Relaxed surfaces of Y6C2N (C2/m)

Miller indices refer to the conventional cell with roughly a = 15.9 Å, b = 3.6 Å, c = 7.3 Å, beta = 105.3°. A slab's termination, or an adsorbate's site, needn't be the most stable one. Unless it was free, the lattice is the bulk crystal's, which may come from another functional.

A (312) slab (10 C, 5 N and 30 Y atoms, net moment 8.1 μB), relaxed in r2SCAN+rVV10:
45
Lattice="9.5602 0 0 -2.3956 9.9323 0 0 0 25.1606" pbc="T T F"
Y 9.072 0.163 7.63
Y 7.633 4.441 7.671
C 8.379 2.301 7.998
Y 4.243 4.28 8.209
Y 2.894 8.341 8.349
N 3.642 6.347 8.722
Y -0.434 7.906 9.06
C 1.227 0.219 9.216
Y 0.701 2.696 9.258
C 6.162 4.373 9.576
Y 6.898 1.955 9.736
Y 5.588 6.771 9.844
N 1.554 8.309 10.309
Y 3.239 0.725 10.438
Y 2.269 5.978 10.499
Y 8.178 4.768 11.199
Y 0.008 0.047 11.269
C 8.886 2.406 11.293
Y 4.907 4.053 11.781
C 4.235 6.437 11.906
Y 3.498 8.804 11.877
Y 0.255 8.069 12.475
N 1.957 0.488 12.58
Y 1.264 2.84 12.685
Y 7.581 2.105 13.283
C 6.844 4.472 13.254
Y 6.172 6.856 13.379
Y 3.907 0.929 13.891
C 2.193 8.503 13.867
Y 2.901 6.141 13.962
Y 0.675 0.251 14.722
Y -0.75 4.931 14.661
N -0.035 2.6 14.852
Y 5.491 4.138 15.317
Y 4.181 8.954 15.425
C 4.917 6.535 15.585
C 2.688 0.758 15.944
Y 0.818 8.213 15.903
Y 1.952 3.002 16.1
N 7.437 4.562 16.439
Y 8.185 2.567 16.812
Y 6.836 6.629 16.952
C 2.7 8.608 17.163
Y 4.402 0.814 17.53
Y 3.446 6.468 17.49

A (511) slab (10 C, 5 N and 30 Y atoms, net moment 9 μB), relaxed in r2SCAN+rVV10:
45
Lattice="8.1335 0 0 2.0323 11.7579 0 0 0 27.3516" pbc="T T F"
Y 2.621 7.329 7.857
Y 6.521 5.937 8.617
C 8.74 6.622 8.557
Y 5.064 9.427 9.118
N 2.933 8.666 9.646
Y 1.199 4.857 9.886
Y 8.699 8.191 10.211
Y 5.306 0.096 10.304
C 6.982 4.358 10.337
Y 4.754 3.561 10.611
C 5.222 10.945 10.852
Y 3.553 7.03 11.252
Y 2.89 10.378 11.333
Y 7.71 2.487 11.731
N 1.255 6.417 11.753
C 5.396 1.752 12.071
Y 7.094 5.782 12.223
Y 5.912 9.393 12.532
Y 3.091 0.982 12.6
C 3.566 8.678 13.01
Y 1.984 4.696 13.277
Y 9.414 7.988 13.629
Y 6.177 0.019 13.722
N 7.796 4.003 13.676
Y 5.474 3.311 14.075
C 5.923 11.087 14.341
Y 4.366 7.025 14.751
Y 3.578 10.371 14.82
Y 8.497 2.224 15.129
C 2.062 6.255 15.281
N 6.203 1.59 15.598
Y 7.881 5.519 15.621
Y 6.6 9.386 16.019
Y 3.905 0.976 16.099
C 4.268 8.82 16.5
Y 2.703 4.445 16.74
C 8.609 3.648 17.014
Y 2.151 7.91 17.048
Y 8.925 11.573 17.141
Y 6.258 3.149 17.466
N 6.557 11.099 17.706
Y 4.426 10.337 18.234
Y 0.937 2.07 18.734
C 6.851 1.384 18.794
Y 4.836 0.678 19.495

A (40-1) slab (6 C, 3 N and 18 Y atoms, net moment 5 μB), relaxed in r2SCAN+rVV10:
27
Lattice="3.5701 0 0 1.785 14.6636 0 0 0 27.0269" pbc="T T F"
Y 1.785 13.258 7.838
C 3.57 11.822 8.748
Y 1.785 1.385 8.878
Y 1.785 10.333 9.313
N 1.785 14.588 9.803
Y 3.57 4.304 10.091
Y 3.57 13.166 10.675
C 1.785 2.777 10.89
Y 1.785 7.181 11.431
Y 3.57 1.335 11.753
C 3.57 5.681 12.185
Y 3.57 9.918 12.745
Y 1.785 4.155 12.966
N 1.785 8.425 13.513
Y 1.785 12.694 14.061
Y 3.57 6.932 14.282
C 3.57 11.168 14.842
Y 1.785 0.851 15.274
Y 1.785 9.669 15.596
C 1.785 14.072 16.137
Y 3.57 3.684 16.352
Y 3.57 12.545 16.936
N 1.785 2.261 17.224
Y 1.785 6.517 17.714
Y 3.57 0.801 18.149
C 3.57 5.027 18.279
Y 1.785 3.592 19.189

A (60-1) slab (8 C, 4 N and 24 Y atoms, net moment 5 μB), relaxed in r2SCAN+rVV10:
36
Lattice="3.5701 0 0 1.785 21.2461 0 0 0 27.6933" pbc="T T F"
Y 1.785 20.099 7.894
C 3.57 18.547 8.577
Y 1.785 16.988 8.917
Y 1.785 1.45 9.344
N 1.785 21.111 10.039
Y 1.785 13.478 10.433
Y 3.57 19.573 10.686
Y 3.57 4.143 10.981
C 3.57 11.891 11.019
Y 1.785 10.298 11.224
C 1.785 2.519 11.545
Y 3.57 0.959 12.178
Y 3.57 15.964 12.159
Y 1.785 6.792 12.749
N 1.785 14.351 12.661
Y 3.57 12.755 13.205
C 3.57 5.197 13.262
Y 1.785 3.558 13.798
Y 1.785 18.475 13.896
C 3.57 16.836 14.431
Y 3.57 9.279 14.488
Y 1.785 15.241 14.944
N 1.785 7.682 15.033
Y 3.57 6.069 15.534
Y 3.57 21.074 15.515
C 1.785 19.514 16.149
Y 1.785 11.735 16.469
C 3.57 10.142 16.674
Y 3.57 17.89 16.713
Y 3.57 2.46 17.008
Y 1.785 8.555 17.26
N 1.785 0.922 17.654
Y 1.785 20.583 18.35
Y 1.785 5.045 18.776
C 3.57 3.486 19.117
Y 1.785 1.935 19.799

A (20-3) slab (10 C, 5 N and 30 Y atoms, net moment 8 μB), relaxed in r2SCAN+rVV10:
45
Lattice="3.5701 0 0 1.785 22.9325 0 0 0 31.6504" pbc="T T F"
Y 1.785 10.518 7.903
Y 3.57 7.749 9.309
C 3.57 10.084 9.332
Y 3.57 17.971 10.31
Y 1.785 5.111 10.833
N 1.785 7.578 10.957
Y 1.785 10.017 11.089
Y 1.785 15.259 11.799
C 1.785 17.581 11.75
Y 3.57 2.389 12.419
C 3.57 4.938 12.495
Y 3.57 7.366 12.622
Y 3.57 12.683 13.4
N 3.57 15.128 13.431
Y 3.57 17.606 13.515
C 1.785 2.202 14.081
Y 3.57 22.68 14.136
Y 1.785 4.714 14.201
Y 1.785 9.995 14.904
C 1.785 12.529 15.052
Y 1.785 14.97 15.137
Y 3.57 2.093 15.776
N 1.785 22.609 15.825
Y 1.785 20.193 15.875
Y 3.57 7.316 16.514
C 3.57 9.757 16.598
Y 3.57 12.292 16.746
Y 3.57 17.572 17.449
Y 3.57 22.539 17.515
C 3.57 20.085 17.569
Y 1.785 4.68 18.136
N 1.785 7.158 18.22
Y 1.785 9.603 18.25
Y 1.785 14.92 19.029
C 1.785 17.348 19.156
Y 1.785 19.898 19.231
C 3.57 4.705 19.9
Y 3.57 7.028 19.851
Y 3.57 12.269 20.561
N 3.57 14.708 20.693
Y 3.57 17.176 20.817
Y 1.785 4.315 21.34
C 1.785 12.202 22.319
Y 1.785 14.537 22.341
Y 3.57 11.769 23.747

A (100) slab (4 C, 2 N and 12 Y atoms, net moment 1.3 μB), relaxed in r2SCAN+rVV10:
18
Lattice="3.5701 0 0 0 7.3081 0 0 0 28.1861" pbc="T T F"
Y 0 6.981 7.695
C 1.785 1.251 7.935
Y 0 2.964 7.903
Y 1.785 1.389 10.275
N 0 3.069 10.272
Y 1.785 4.774 10.337
Y 0 3.153 12.723
C 1.785 4.825 12.771
Y 0 6.54 12.901
Y 1.785 4.893 15.285
C 0 6.609 15.415
Y 1.785 0.973 15.463
Y 0 6.66 17.849
N 1.785 1.057 17.914
Y 0 2.736 17.911
Y 1.785 1.161 20.283
C 0 2.875 20.251
Y 1.785 4.453 20.491

A (71-1) slab (12 C, 6 N and 36 Y atoms, net moment 7.1 μB), relaxed in r2SCAN+rVV10:
54
Lattice="8.1335 0 0 0.7637 12.8272 0 0 0 28.7377" pbc="T T F"
Y 8.376 11.068 8.395
Y 1.506 1.173 8.656
Y 7.464 7.52 8.944
C 0.702 3.141 9.422
Y 6.691 3.942 9.619
N 8.885 12.766 9.736
C 7.965 9.508 10.045
Y 1.611 5.123 10.08
Y 5.934 0.674 10.235
C 7.445 5.977 10.728
Y 5.776 10.093 10.746
Y 0.648 1.978 11.421
Y 5.07 6.582 11.45
Y 0.779 11.297 11.539
N 6.511 2.598 11.562
Y 4.266 3.244 12.109
Y 8.11 7.941 12.118
C 6.58 12.023 12.051
C 5.758 8.531 12.687
Y 4.244 12.637 12.727
Y 7.291 4.567 12.893
N 5.004 5.155 13.416
Y 3.48 9.173 13.37
Y 6.482 1.102 13.555
C 4.207 1.787 14.044
Y 2.699 5.802 14.015
Y 6.532 10.487 14.033
Y 1.9 2.4 14.705
Y 5.733 7.085 14.723
C 4.224 11.099 14.694
Y 1.95 11.785 15.182
N 3.428 7.732 15.322
Y 4.951 3.713 15.368
Y 1.141 8.319 15.845
Y 4.188 0.25 16.011
C 2.674 4.356 16.05
Y 0.322 4.945 16.62
Y 4.166 9.643 16.629
C 1.852 0.864 16.687
Y 7.653 1.59 17.199
N 1.921 10.288 17.176
Y 3.362 6.305 17.287
Y 7.784 10.908 17.317
Y 2.656 2.794 17.991
C 0.987 6.909 18.01
Y 2.498 12.213 18.503
C 0.467 3.379 18.693
Y 6.821 7.764 18.658
N 7.681 0.12 19.002
Y 1.741 8.945 19.119
C 7.73 9.745 19.316
Y 0.968 5.366 19.794
Y 6.926 11.714 20.082
Y 8.189 1.819 20.343

A (001) slab (8 C, 4 N and 24 Y atoms, net moment 7 μB), relaxed in r2SCAN+rVV10:
36
Lattice="7.1401 0 0 1.785 7.9197 0 0 0 29.3939" pbc="T T F"
N 1.787 7.692 8.127
Y 1.792 5.573 8.335
Y 5.335 5.343 8.43
Y 1.749 0.386 9.141
Y 5.392 0.385 9.135
C 3.616 5.891 9.897
C 7.097 5.877 9.886
Y 3.569 3.515 10.729
Y 7.145 3.521 10.734
Y 1.785 6.301 11.599
Y 5.358 6.298 11.618
C 1.784 3.918 12.384
C 5.357 3.903 12.392
Y 1.785 1.571 13.063
Y 5.356 1.568 13.066
Y 3.574 4.282 14.024
Y 7.138 4.279 14.027
N 3.563 1.936 14.696
N 7.147 1.937 14.698
Y 1.782 7.51 15.37
Y 5.357 7.513 15.367
Y 1.785 2.301 16.331
Y 5.354 2.305 16.328
C 3.571 7.874 17.01
C 7.139 7.888 17.002
Y 3.57 5.491 17.794
Y 7.138 5.494 17.776
Y 3.566 0.351 18.66
Y 7.141 0.358 18.665
C 1.739 5.9 19.497
C 5.398 5.915 19.508
Y 1.821 3.486 20.253
Y 5.318 3.487 20.259
Y 7.16 6.449 20.964
Y 3.563 6.218 21.059
N 3.568 4.1 21.267

A (80-1) slab (12 C, 6 N and 36 Y atoms, net moment 6.1 μB), relaxed in r2SCAN+rVV10:
54
Lattice="3.5701 0 0 1.785 28.1884 0 0 0 29.8616" pbc="T T F"
Y 1.785 27.19 7.765
C 3.57 25.57 8.31
Y 1.785 23.998 8.536
Y 1.785 1.478 9.448
Y 1.785 20.261 9.861
N 1.785 28.029 9.983
C 3.57 18.653 10.378
Y 3.57 26.437 10.492
Y 1.785 17.055 10.568
Y 3.57 4.012 11.367
Y 3.57 22.68 11.663
C 1.785 2.341 11.75
Y 1.785 13.417 11.794
N 1.785 21.023 12.106
Y 3.57 0.727 12.225
C 3.57 11.776 12.22
Y 1.785 10.171 12.27
Y 3.57 19.418 12.591
Y 1.785 6.47 13.405
Y 1.785 25.114 13.554
C 3.57 4.83 13.756
Y 3.57 15.725 13.755
C 3.57 23.437 13.962
Y 1.785 3.143 14.113
N 1.785 14.074 14.095
Y 1.785 21.827 14.417
Y 3.57 12.424 14.48
Y 3.57 8.778 15.381
Y 3.57 27.564 15.445
Y 1.785 18.06 15.748
N 1.785 7.129 15.767
C 1.785 25.954 15.899
Y 3.57 5.478 16.106
C 3.57 16.373 16.106
Y 3.57 24.277 16.308
Y 1.785 14.733 16.457
Y 3.57 1.785 17.27
C 3.57 9.427 17.641
Y 1.785 11.032 17.592
Y 3.57 20.476 17.636
N 1.785 0.18 17.755
Y 1.785 7.786 18.067
C 1.785 18.862 18.112
Y 1.785 26.711 18.198
Y 3.57 17.191 18.495
Y 1.785 4.148 19.294
Y 1.785 22.954 19.37
C 3.57 2.55 19.484
N 3.57 21.363 19.879
Y 1.785 0.941 20.001
Y 1.785 19.725 20.413
Y 3.57 25.393 21.325
C 1.785 23.821 21.552
Y 3.57 22.202 22.096

A (20-1) slab (4 C, 2 N and 12 Y atoms, net moment 2.6 μB), relaxed in RPBE:
18
Lattice="3.5701 0 0 1.785 9.2446 0 0 0 24.0604" pbc="T T F"
Y 3.57 2.072 7.607
Y 1.785 5.105 7.642
Y 3.57 8.193 7.618
C 1.785 1.072 8.94
N 3.57 4.105 8.988
C 1.785 7.148 8.952
Y 3.57 0.007 10.335
Y 1.785 3.08 10.329
Y 3.57 6.135 10.34
Y 1.785 1.039 13.731
Y 3.57 4.112 13.726
Y 1.785 7.228 13.72
N 3.57 0.014 15.072
C 1.785 3.046 15.12
C 3.57 6.216 15.108
Y 1.785 5.17 16.443
Y 3.57 8.258 16.418
Y 3.57 2.046 16.453

A (20-1) slab with H added as an adsorbate (8 C, 1 H, 4 N and 24 Y atoms, net moment 3.6 μB), relaxed in RPBE with the first 18 atoms held:
37
Lattice="7.1401 0 0 1.785 9.2446 0 0 0 24.0604" pbc="T T F"
Y 3.57 2.072 6.357
Y 7.14 2.072 6.357
Y 1.785 5.105 6.392
Y 5.355 5.105 6.392
Y 3.57 8.193 6.368
Y 7.14 8.193 6.368
C 1.785 1.072 7.69
C 5.355 1.072 7.69
N 3.57 4.105 7.738
N 7.14 4.105 7.738
C 1.785 7.148 7.702
C 5.355 7.148 7.702
Y 3.57 0.007 9.085
Y 7.14 0.007 9.085
Y 1.785 3.08 9.079
Y 5.355 3.08 9.079
Y 3.57 6.135 9.09
Y 7.14 6.135 9.09
Y 1.783 1.002 12.494
Y 5.354 1.004 12.499
Y 3.562 4.096 12.488
Y 7.145 4.093 12.48
Y 1.785 7.195 12.468
Y 5.354 7.213 12.49
N 3.57 0.012 13.827
N 1.784 9.23 13.827
C 1.786 3.015 13.869
C 5.358 3.034 13.874
C 3.574 6.193 13.86
C 7.139 6.189 13.851
Y 3.564 2.006 15.199
Y 7.144 2.036 15.203
Y 5.355 5.129 15.203
Y 1.776 5.178 15.233
Y 3.533 8.208 15.192
Y 7.176 8.205 15.196
H 1.788 7.235 16.256

A (20-1) slab with OH added as an adsorbate (8 C, 1 H, 4 N, 1 O and 24 Y atoms, net moment 4.4 μB), relaxed in RPBE with the first 18 atoms held:
38
Lattice="7.1401 0 0 1.785 9.2446 0 0 0 24.0604" pbc="T T F"
Y 3.57 2.072 6.357
Y 7.14 2.072 6.357
Y 1.785 5.105 6.392
Y 5.355 5.105 6.392
Y 3.57 8.193 6.368
Y 7.14 8.193 6.368
C 1.785 1.072 7.69
C 5.355 1.072 7.69
N 3.57 4.105 7.738
N 7.14 4.105 7.738
C 1.785 7.148 7.702
C 5.355 7.148 7.702
Y 3.57 0.007 9.085
Y 7.14 0.007 9.085
Y 1.785 3.08 9.079
Y 5.355 3.08 9.079
Y 3.57 6.135 9.09
Y 7.14 6.135 9.09
Y 1.797 1.021 12.474
Y 5.342 1.016 12.484
Y 3.569 4.103 12.452
Y 7.14 4.119 12.489
Y 1.783 7.198 12.481
Y 5.356 7.191 12.477
N 1.787 9.241 13.829
N 5.351 9.212 13.828
C 1.787 3.039 13.859
C 5.352 3.038 13.86
C 3.569 6.193 13.855
C 7.141 6.221 13.856
Y 7.14 2.015 15.157
Y 3.568 2.083 15.207
Y 1.821 5.129 15.237
Y 5.317 5.126 15.239
Y 7.13 8.221 15.176
Y 3.581 8.251 15.16
O 3.569 4.052 16.539
H 3.568 4.089 17.508

A (20-1) slab with N added as an adsorbate (8 C, 5 N and 24 Y atoms, net moment 4.6 μB), relaxed in RPBE with the first 18 atoms held:
37
Lattice="7.1401 0 0 1.785 9.2446 0 0 0 24.0604" pbc="T T F"
Y 3.57 2.072 6.357
Y 7.14 2.072 6.357
Y 1.785 5.105 6.392
Y 5.355 5.105 6.392
Y 3.57 8.193 6.368
Y 7.14 8.193 6.368
C 1.785 1.072 7.69
C 5.355 1.072 7.69
N 3.57 4.105 7.738
N 7.14 4.105 7.738
C 1.785 7.148 7.702
C 5.355 7.148 7.702
Y 3.57 0.007 9.085
Y 7.14 0.007 9.085
Y 1.785 3.08 9.079
Y 5.355 3.08 9.079
Y 3.57 6.135 9.09
Y 7.14 6.135 9.09
Y 1.779 1.002 12.504
Y 5.365 1.025 12.51
Y 3.551 4.118 12.5
Y 7.158 4.118 12.499
Y 1.783 7.207 12.521
Y 5.356 7.265 12.538
N 3.579 0.104 13.714
N 7.136 0.043 13.786
C 1.777 2.989 13.823
C 3.616 6.175 13.816
C 7.093 6.178 13.817
C 5.362 3.05 13.856
Y 3.563 2.028 15.179
Y 7.151 2.065 15.2
Y 5.356 5.15 15.187
Y 1.78 5.267 15.322
Y 3.473 8.192 15.326
Y 7.232 8.195 15.319
N 1.782 7.246 16.234

A (20-1) slab with NY6 beyond the crystal's formula (6 C, 4 N and 24 Y atoms, net moment 13.1 μB), relaxed in r2SCAN+rVV10:
34
Lattice="7.1401 0 0 1.785 9.2446 0 0 0 24.0409" pbc="T T F"
Y 3.658 2.131 7.644
Y 7.059 2.143 7.644
Y 3.574 8.086 7.603
Y 7.136 8.213 7.649
Y 1.796 5.081 7.692
Y 5.343 5.092 7.718
C 5.36 1.06 9.011
N 3.568 4.089 9.021
N 7.145 4.088 9.019
C 1.789 7.154 8.963
C 5.353 7.172 8.977
Y 7.145 6.133 10.345
Y 5.357 3.076 10.367
Y 1.788 3.171 10.396
Y 3.566 6.147 10.357
Y 5.409 9.196 10.374
Y 8.873 9.192 10.37
Y 1.782 0.947 13.645
Y 5.353 1.042 13.674
Y 3.623 4.171 13.671
Y 7.086 4.167 13.667
Y 1.789 7.217 13.684
Y 5.35 7.23 13.696
N 3.565 0.031 15.022
N 7.142 0.029 15.019
C 5.35 3.059 15.03
C 3.566 6.209 15.078
C 7.142 6.191 15.064
Y 3.559 8.282 16.349
Y 7.152 8.272 16.323
Y 3.651 1.976 16.397
Y 7.052 1.988 16.397
Y 5.359 5.15 16.392
Y 1.781 5.277 16.437

A (20-1) slab with NY4 beyond the crystal's formula (6 C, 4 N and 22 Y atoms, net moment 8.4 μB), relaxed in r2SCAN+rVV10:
32
Lattice="3.5701 0 0 0 18.4892 0 0 0 24.0409" pbc="T T F"
Y 1.785 5.617 7.246
Y 0 8.725 7.399
Y 1.785 11.884 7.692
Y 0 14.961 8.056
N 0 4.605 8.444
Y 1.785 18.016 8.4
C 1.785 7.553 8.623
C 0 10.749 8.914
N 1.785 13.796 9.259
Y 1.785 3.301 9.499
C 0 16.879 9.568
Y 0 6.414 9.953
Y 1.785 9.555 10.174
Y 0 12.639 10.46
Y 1.785 15.708 10.809
Y 0 0.317 11.218
Y 0 3.802 12.823
Y 1.785 6.9 13.232
Y 0 9.968 13.581
Y 1.785 13.053 13.867
Y 0 16.194 14.088
Y 1.785 0.818 14.542
C 0 5.729 14.473
N 1.785 8.812 14.781
C 0 11.859 15.127
C 1.785 15.055 15.418
Y 1.785 4.592 15.641
N 0 18.003 15.597
Y 0 7.646 15.985
Y 1.785 10.724 16.349
Y 0 13.883 16.642
Y 1.785 16.991 16.795

A (20-1) slab with C4Y12 beyond the crystal's formula (8 C, 2 N and 24 Y atoms, net moment 13.4 μB), relaxed in r2SCAN+rVV10:
34
Lattice="7.1401 0 0 1.785 9.2446 0 0 0 24.0409" pbc="T T F"
Y 3.579 2.001 7.606
Y 7.138 2.11 7.631
Y 1.682 5.18 7.624
Y 5.478 5.186 7.611
Y 3.575 8.211 7.643
Y 7.144 8.205 7.641
C 1.785 1.067 8.949
C 5.362 1.089 8.96
N 7.144 4.138 9.028
C 1.79 7.174 8.985
C 5.361 7.173 8.981
Y 3.578 0.039 10.331
Y 7.141 0.027 10.349
Y 1.709 3.057 10.348
Y 5.438 3.064 10.35
Y 7.144 6.146 10.344
Y 3.575 6.238 10.353
Y 1.861 1.062 13.693
Y 5.272 1.055 13.691
Y 3.569 4.091 13.692
Y 7.132 4.08 13.71
Y 1.78 7.125 13.688
Y 5.351 7.217 13.697
N 5.352 9.225 15.013
C 5.348 3.029 15.081
C 1.786 3.051 15.092
C 3.565 6.189 15.056
C 7.134 6.19 15.06
Y 3.572 2.009 16.41
Y 7.131 2.117 16.435
Y 1.78 5.152 16.398
Y 5.351 5.158 16.4
Y 3.673 8.183 16.417
Y 7.017 8.177 16.43
